Relaxed crystal structures

Li3Zn4VS8 (P-4), relaxed in r2SCAN:
{"group": "P-4", "cell": {"a": 5.475, "c": 10.636}, "sites": [["V", "1a", 0, 0, 0], ["Li", "1c", 0.5, 0.5, 0], ["Li", "2g", 0, 0.5, 0.2482], ["Zn", "2g", 0, 0.5, 0.7297], ["Zn", "1b", 0, 0, 0.5], ["Zn", "1d", 0.5, 0.5, 0.5], ["S", "4h", 0.2426, 0.2124, 0.1168], ["S", "4h", 0.2498, 0.746, 0.3751]]}

Li3Zn4NbS8 (P-4), relaxed in r2SCAN:
{"group": "P-4", "cell": {"a": 5.522, "c": 10.759}, "sites": [["Nb", "1a", 0, 0, 0], ["Li", "1c", 0.5, 0.5, 0], ["Li", "2g", 0, 0.5, 0.2552], ["Zn", "2g", 0, 0.5, 0.7244], ["Zn", "1b", 0, 0, 0.5], ["Zn", "1d", 0.5, 0.5, 0.5], ["S", "4h", 0.2519, 0.2245, 0.1234], ["S", "4h", 0.2504, 0.7476, 0.3778]]}

Li3Zn4SbS8 (P-4), relaxed in r2SCAN:
{"group": "P-4", "cell": {"a": 5.536, "c": 10.708}, "sites": [["Sb", "1a", 0, 0, 0], ["Li", "1c", 0.5, 0.5, 0], ["Li", "2g", 0, 0.5, 0.2593], ["Zn", "2g", 0, 0.5, 0.7283], ["Zn", "1b", 0, 0, 0.5], ["Zn", "1d", 0.5, 0.5, 0.5], ["S", "4h", 0.2546, 0.2383, 0.1277], ["S", "4h", 0.2534, 0.7489, 0.3776]]}

Li12CuZn16Sb4S32 (P2), no spin, relaxed in r2SCAN:
{"group": "P2", "cell": {"a": 11.074, "b": 10.773, "c": 11.048, "beta": 89.61}, "sites": [["Cu", "1a", 0, 1.0001, 0], ["Li", "1a", 0, 0.2658, 0], ["Li", "1b", 0, -0.0004, 0.5], ["Li", "1c", 0.5, 0.0009, 0], ["Li", "1d", 0.5, -0.0112, 0.5], ["Zn", "1a", 0, 0.5158, 0], ["Zn", "1b", 0, 0.4976, 0.5], ["Zn", "1c", 0.5, 0.498, 0], ["Zn", "1d", 0.5, 0.5022, 0.5], ["Sb", "2e", 0.2539, 0.0039, 0.2535], ["Sb", "2e", 0.2483, -0.0018, 0.753], ["Zn", "2e", 0.2513, 0.4981, 0.2514], ["Zn", "2e", 0.2535, 0.5067, 0.7474], ["Li", "2e", 0.2547, 0.2594, -0.0013], ["Li", "2e", 0.2537, 0.2588, 0.5007], ["Li", "2e", 0.0021, 0.7447, 0.2512], ["Li", "2e", 0.4991, 0.7397, 0.2475], ["Zn", "2e", 0.2521, 0.7332, 0.004], ["Zn", "2e", 0.2461, 0.7288, 0.4988], ["Zn", "2e", -0.0021, 0.2683, 0.2535], ["Zn", "2e", 0.5001, 0.2695, 0.2561], ["S", "2e", 0.1128, 0.1243, 0.1224], ["S", "2e", 0.6231, 0.1274, 0.1321], ["S", "2e", 0.1244, 0.1266, 0.6311], ["S", "2e", 0.6128, 0.128, 0.6205], ["S", "2e", 0.1247, 0.8741, 0.8844], ["S", "2e", 0.6281, 0.8727, 0.8781], ["S", "2e", 0.1307, 0.8723, 0.3797], ["S", "2e", 0.6342, 0.8674, 0.3736], ["S", "2e", 0.8779, 0.3818, 0.1249], ["S", "2e", 0.3784, 0.3748, 0.1271], ["S", "2e", 0.8763, 0.3741, 0.6246], ["S", "2e", 0.3754, 0.3813, 0.6249], ["S", "2e", 0.1267, 0.6237, 0.1263], ["S", "2e", 0.6256, 0.6221, 0.1206], ["S", "2e", 0.122, 0.6213, 0.6242], ["S", "2e", 0.6256, 0.6224, 0.6231]]}

Li3Zn4NbSe4S4 (P-4), relaxed in r2SCAN:
{"group": "P-4", "cell": {"a": 5.624, "c": 11.121}, "sites": [["Nb", "1a", 0, 0, 0], ["Li", "1c", 0.5, 0.5, 0], ["Li", "2g", 0, 0.5, 0.2719], ["Zn", "2g", 0, 0.5, 0.7131], ["Zn", "1b", 0, 0, 0.5], ["Zn", "1d", 0.5, 0.5, 0.5], ["Se", "4h", 0.2524, 0.2307, 0.1303], ["S", "4h", 0.2531, 0.7507, 0.3846]]}

Li3Zn4AsS8 (P-4), relaxed in r2SCAN:
{"group": "P-4", "cell": {"a": 5.502, "c": 10.515}, "sites": [["As", "1a", 0, 0, 0], ["Li", "1c", 0.5, 0.5, 0], ["Li", "2g", 0, 0.5, 0.2527], ["Zn", "2g", 0, 0.5, 0.7351], ["Zn", "1b", 0, 0, 0.5], ["Zn", "1d", 0.5, 0.5, 0.5], ["S", "4h", 0.2391, 0.2244, 0.1186], ["S", "4h", 0.2541, 0.7475, 0.3743]]}

Li3Cd2Zn2NbS8 (P-4), relaxed in r2SCAN:
{"group": "P-4", "cell": {"a": 5.683, "c": 10.938}, "sites": [["Nb", "1a", 0, 0, 0], ["Li", "1c", 0.5, 0.5, 0], ["Li", "2g", 0, 0.5, 0.2439], ["Zn", "2g", 0, 0.5, 0.7374], ["Cd", "1b", 0, 0, 0.5], ["Cd", "1d", 0.5, 0.5, 0.5], ["S", "4h", 0.2503, 0.2211, 0.1174], ["S", "4h", 0.2532, 0.7496, 0.3583]]}

Li6Zn3Ga2WS12 (P222), relaxed in r2SCAN:
{"group": "P222", "cell": {"a": 5.461, "b": 5.408, "c": 16.587}, "sites": [["W", "1a", 0, 0, 0], ["Li", "1e", 0.5, 0.5, 0], ["Li", "2s", 0, 0.5, 0.1832], ["Li", "2r", 0.5, 0, 0.1856], ["Zn", "2q", 0, 0, 0.3371], ["Ga", "2t", 0.5, 0.5, 0.3398], ["Zn", "1f", 0.5, 0, 0.5], ["Li", "1g", 0, 0.5, 0.5], ["S", "4u", 0.2302, 0.2302, 0.0785], ["S", "4u", 0.2554, 0.74, 0.259], ["S", "4u", 0.2553, 0.2494, 0.4178]]}

Li4Zn2GaNbS8 (P-42m), relaxed in r2SCAN:
{"group": "P-42m", "cell": {"a": 5.404, "c": 11.295}, "sites": [["Nb", "1a", 0, 0, 0], ["Zn", "1d", 0.5, 0.5, 0], ["Li", "4m", 0, 0.5, 0.2706], ["Zn", "1c", 0, 0, 0.5], ["Ga", "1b", 0.5, 0.5, 0.5], ["S", "4n", 0.2451, 0.2451, 0.1174], ["S", "4n", 0.2555, 0.2555, 0.6177]]}

Li3Mg2Zn2NbS8 (P-4), relaxed in SCAN:
{"group": "P-4", "cell": {"a": 5.557, "c": 11}, "sites": [["Nb", "1a", 0, 0, 0], ["Li", "1c", 0.5, 0.5, 0], ["Li", "2g", 0, 0.5, 0.2619], ["Mg", "2g", 0, 0.5, 0.728], ["Zn", "1b", 0, 0, 0.5], ["Zn", "1d", 0.5, 0.5, 0.5], ["S", "4h", 0.2425, 0.2326, 0.1196], ["S", "4h", 0.2444, 0.742, 0.3815]]}

Li2Zn5TiS8 (P-4), relaxed in r2SCAN:
{"group": "P-4", "cell": {"a": 5.44, "c": 10.797}, "sites": [["Ti", "1a", 0, 0, 0], ["Zn", "1c", 0.5, 0.5, 0], ["Li", "2g", 0, 0.5, 0.2529], ["Zn", "2g", 0, 0.5, 0.7293], ["Zn", "1b", 0, 0, 0.5], ["Zn", "1d", 0.5, 0.5, 0.5], ["S", "4h", 0.2559, 0.2336, 0.1197], ["S", "4h", 0.249, 0.7476, 0.376]]}

Li2MgZn4TiS8 (P-4), relaxed in r2SCAN:
{"group": "P-4", "cell": {"a": 5.51, "c": 10.773}, "sites": [["Ti", "1a", 0, 0, 0], ["Mg", "1c", 0.5, 0.5, 0], ["Li", "2g", 0, 0.5, 0.2567], ["Zn", "2g", 0, 0.5, 0.7263], ["Zn", "1b", 0, 0, 0.5], ["Zn", "1d", 0.5, 0.5, 0.5], ["S", "4h", 0.2481, 0.2245, 0.124], ["S", "4h", 0.251, 0.7483, 0.3776]]}

Li3Zn4NbS8 (P-4), relaxed in r2SCAN:
{"group": "P-4", "cell": {"a": 5.492, "c": 21.722}, "sites": [["Li", "1a", 0, 0, 0], ["Li", "1c", 0.5, 0.5, 0], ["Nb", "2g", 0, 0.5, 0.1299], ["Li", "2g", 0, 0.5, 0.87], ["Zn", "2e", 0, 0, 0.2669], ["Li", "2f", 0.5, 0.5, 0.2571], ["Zn", "2g", 0, 0.5, 0.3781], ["Zn", "2g", 0, 0.5, 0.6204], ["Zn", "1b", 0, 0, 0.5], ["Zn", "1d", 0.5, 0.5, 0.5], ["S", "4h", 0.24, 0.2661, 0.068], ["S", "4h", 0.2281, 0.7493, 0.1916], ["S", "4h", 0.2542, 0.2494, 0.3179], ["S", "4h", 0.2495, 0.7484, 0.4395]]}

Li3Zn4NbS8 (P2), relaxed in r2SCAN:
{"group": "P2", "cell": {"a": 5.523, "b": 10.684, "c": 5.553, "beta": 90.29}, "sites": [["Nb", "1a", 0, 0, 0], ["Li", "1b", 0, 0.4933, 0.5], ["Li", "1b", 0, 0.2325, 0.5], ["Li", "1c", 0.5, 0.751, 0], ["Zn", "1b", 0, 0.7562, 0.5], ["Zn", "1c", 0.5, 0.2517, 0], ["Zn", "1a", 0, 0.5001, 0], ["Zn", "1d", 0.5, 0.4997, 0.5], ["S", "2e", 0.2572, 0.1178, 0.2308], ["S", "2e", 0.2361, 0.8827, 0.7491], ["S", "2e", 0.2542, 0.3753, 0.7519], ["S", "2e", 0.7574, 0.6241, 0.7398]]}
